Relaxed point defects in La2Pd (Fd-3m)

Each is one defect in a periodic cell, named by the atoms that it adds and removes. Nearby atoms may have rearranged, and its site needn't be the most stable one. Unless it was free, the lattice is the bulk crystal's, which may come from another functional.

One interstitial H atom (HLa16Pd8), relaxed in r2SCAN with the lattice free:
25
Lattice="-7.1146 0.0057 7.028 -0.0025 7.1177 7.0313 -0.0057 7.1146 -7.028" pbc="T T T"
La -0.254 3.794 -3.367
La -3.323 6.862 -3.367
Pd -0.248 6.869 -3.198
La -1.763 9.765 -1.886
Pd -0.386 3.973 -0.296
Pd -3.143 6.731 -0.296
La -1.802 12.435 0.736
La -0.909 1.775 1.632
La -5.342 6.208 1.632
La -2.667 8.896 1.607
La -1.764 5.353 2.396
Pd -3.932 3.185 3.201
Pd -3.331 10.906 3.795
La -5.348 8.889 4.246
La -4.466 5.359 5.142
La -1.81 8.007 5.12
La -6.23 12.427 5.12
La -5.319 1.798 5.898
La -3.741 10.496 7.115
La -6.81 7.427 7.243
Pd -3.76 7.395 7.346
Pd -6.842 10.477 7.346
La -5.336 4.455 8.635
Pd -6.699 7.538 10.287
H -7.109 7.128 13.926
